Relaxed crystal structures

AcBr2F (R3m), relaxed in vdW-DF-cx:
{"group": "R3m", "cell": {"a": 4.345, "c": 21.202}, "sites": [["Ac", "3a", 0, 0, 0], ["Br", "3a", 0, 0, 0.2397], ["Br", "3a", 0, 0, 0.4268], ["F", "3a", 0, 0, 0.6666]]}

ThOBr2 (R3m), relaxed in vdW-DF-cx:
{"group": "R3m", "cell": {"a": 3.965, "c": 22.122}, "sites": [["Th", "3a", 0, 0, 0], ["Br", "3a", 0, 0, 0.2382], ["Br", "3a", 0, 0, 0.4285], ["O", "3a", 0, 0, 0.6667]]}

NbOBr2 (C2), relaxed in vdW-DF-cx:
{"group": "C2", "cell": {"a": 14.027, "b": 3.872, "c": 6.989, "beta": 105.31}, "sites": [["Nb", "4c", -0.0003, 0.04, 0.2148], ["O", "4c", -0.0009, 0.5144, 0.2218], ["Br", "4c", 0.1547, 0.0085, 0.0835], ["Br", "4c", 0.1316, 0.0032, 0.5687]]}

TaOBr2 (C2/m), relaxed in vdW-DF-cx:
{"group": "C2/m", "cell": {"a": 14.134, "b": 3.851, "c": 6.935, "beta": 105.16}, "sites": [["Ta", "4i", 0.0003, 0, 0.2863], ["O", "4i", 0.4992, 0, 0.7239], ["Br", "4i", 0.1309, 0, 0.0688], ["Br", "4i", 0.1546, 0, 0.5837]]}

HfOBr2 (Immm), relaxed in vdW-DF-cx:
{"group": "Immm", "cell": {"a": 3.828, "b": 3.947, "c": 13.054}, "sites": [["Hf", "2a", 0, 0, 0], ["O", "2d", 0, 0.5, 0], ["Br", "4j", 0.5, 0, 0.1449]]}

RuOBr2 (Immm), relaxed in vdW-DF-cx:
{"group": "Immm", "cell": {"a": 3.672, "b": 3.73, "c": 11.868}, "sites": [["Ru", "2a", 0, 0, 0], ["O", "2b", 0, 0.5, 0.5], ["Br", "4j", 0.5, 0, 0.3557]]}

ReNBr2 (Imm2), relaxed in vdW-DF-cx:
{"group": "Imm2", "cell": {"a": 3.822, "b": 11.61, "c": 3.893}, "sites": [["Re", "2a", 0, 0, 0], ["N", "2a", 0, 0, 0.4387], ["Br", "4d", 0, 0.3572, 0.4219]]}

ScBr2F (Immm), relaxed in vdW-DF-cx:
{"group": "Immm", "cell": {"a": 3.781, "b": 4.027, "c": 13.051}, "sites": [["Sc", "2a", 0, 0, 0], ["F", "2d", 0, 0.5, 0], ["Br", "4j", 0.5, 0, 0.142]]}

TaOBr2 (Pmmn), relaxed in vdW-DF-cx:
{"group": "Pmmn", "origin": 2, "cell": {"a": 13.654, "b": 3.851, "c": 6.935}, "sites": [["Ta", "2a", 0.25, 0.25, 0.3476], ["Ta", "2a", 0.25, 0.25, 0.9199], ["O", "2b", 0.25, 0.75, 0.358], ["O", "2b", 0.25, 0.75, 0.9091], ["Br", "4f", 0.4045, 0.25, 0.1342], ["Br", "4f", 0.3808, 0.25, 0.6333]]}

LaHBr2 (R3m), relaxed in vdW-DF-cx:
{"group": "R3m", "cell": {"a": 4.071, "c": 21.101}, "sites": [["La", "3a", 0, 0, 0], ["Br", "3a", 0, 0, 0.2414], ["Br", "3a", 0, 0, 0.4253], ["H", "3a", 0, 0, 0.6666]]}

TaOBr2 (C2/m), relaxed in r2SCAN+D4:
{"group": "C2/m", "cell": {"a": 14.287, "b": 3.842, "c": 6.962, "beta": 105.15}, "sites": [["Ta", "4i", 0.0002, 0, 0.2873], ["O", "4i", 0.4996, 0, 0.723], ["Br", "4i", 0.129, 0, 0.0686], ["Br", "4i", 0.153, 0, 0.5831]]}

TaOBr2 (C2/m), relaxed in vdW-DF-cx:
{"group": "C2/m", "cell": {"a": 5.15, "b": 13.7, "c": 6.884, "beta": 132.05}, "sites": [["Ta", "4i", 0, 0, 0.2165], ["O", "2b", 0, 0.5, 0], ["O", "2d", 0, 0.5, 0.5], ["Br", "4g", 0, 0.1528, 0], ["Br", "4h", 0, 0.1343, 0.5]]}

TaOBr2 (C2/m), relaxed in vdW-DF-cx:
{"group": "C2/m", "cell": {"a": 6.018, "b": 9.97, "c": 6.762, "beta": 105.49}, "sites": [["Ta", "4g", 0, 0.149, 0], ["O", "4i", 0.1778, 0, 0.1431], ["Br", "8j", 0.2397, 0.3308, 0.2538]]}
